Relaxed structures: Im-3m Nb(100) on Pmc21 ScAlN2(010) [wurtzite (10-10)]

3 cells of Nb(100) on 2 of ScAlN2(010), with [001] along [100]; the film is strained by +0.8% and −0.1% in the plane and −0.3% along its normal. The learned potential PET-MAD placed the film on the substrate, for up to three pairs of terminations. DFT then relaxed up to 6 Å on each side of the interface, with the rest of the substrate held and the rest of the film rigid, and the same atoms of each slab alone.

The strained slab of Im-3m Nb(100) alone (Nb21), relaxed in r2SCAN+rVV10:
21
Lattice="3.3217 0 0 0 9.8678 0 0 0 23.04" pbc="T T F"
Nb 2.206 2.703 6.794
Nb 2.206 5.992 6.794
Nb 2.206 9.282 6.794
Nb 0.546 1.061 8.223
Nb 0.546 4.35 8.223
Nb 0.546 7.639 8.223
Nb 2.208 2.707 9.883
Nb 2.208 5.996 9.883
Nb 2.208 9.285 9.883
Nb 0.549 1.064 11.517
Nb 0.549 4.353 11.517
Nb 0.549 7.642 11.517
Nb 2.211 2.709 13.175
Nb 2.211 5.999 13.175
Nb 2.211 9.288 13.175
Nb 0.548 1.061 14.832
Nb 0.548 4.351 14.832
Nb 0.548 7.64 14.832
Nb 2.206 2.703 16.288
Nb 2.206 5.992 16.288
Nb 2.206 9.281 16.288
